Relaxed point defects in Sc3Ag (Imma)

Each is one defect in a periodic cell, named by the atoms that it adds and removes. Nearby atoms may have rearranged, and its site needn't be the most stable one. Unless it was free, the lattice is the bulk crystal's, which may come from another functional.

One Sc vacancy (Ag12Sc35), relaxed in r2SCAN:
47
Lattice="0 -8.8272 6.3814 0 -8.8272 -6.3814 9.4785 4.4136 3.1907" pbc="T T T"
Sc 1.533 -8.909 -4.763
Sc 3.353 -6.544 -3.734
Ag 6.233 -6.605 -3.209
Ag 0.009 -11.051 -3.054
Sc 2.779 -11.08 -2.829
Sc 4.769 -8.762 -1.713
Sc 1.475 -4.946 -1.716
Sc 4.683 -4.423 -1.668
Sc 1.617 -8.328 -1.58
Sc 7.868 -4.982 -1.562
Sc 1.661 -13.79 -1.489
Sc 0.368 -2.246 -0.364
Sc 6.715 -2.236 -0.386
Sc 0.537 -11.127 -0.182
Ag 3.272 -10.921 -0.127
Ag 3.14 -2.238 -0.137
Ag 3.122 -6.567 0.001
Ag 9.416 -2.345 0.08
Sc 5.89 -6.631 0.413
Sc 4.626 -12.707 1.498
Sc 4.738 -3.858 1.542
Sc 4.669 -0.54 1.514
Sc 4.755 -9.382 1.569
Sc 1.599 -8.723 1.6
Sc 1.589 -4.496 1.587
Sc 7.934 -4.532 1.637
Sc 7.938 -8.815 1.685
Sc 7.807 0.001 1.672
Sc 3.602 -6.619 2.832
Ag 6.364 -11.076 3.182
Ag 6.38 -6.689 3.235
Ag 0.025 -6.584 3.198
Ag 6.286 -2.194 3.176
Sc 2.649 -11.112 3.391
Sc 9.056 -2.202 3.563
Sc 9.244 -10.984 3.704
Sc 4.774 -8.909 4.724
Sc 4.804 -4.396 4.738
Sc 1.564 -8.339 4.791
Sc 7.938 -4.95 4.812
Sc 8.051 -8.326 4.913
Sc 7.915 0.583 4.852
Sc 6.722 -2.173 5.981
Ag 3.242 -6.758 6.284
Ag 9.386 -6.511 6.512
Sc 5.952 -6.61 6.754
Sc 7.852 -4.333 8.057
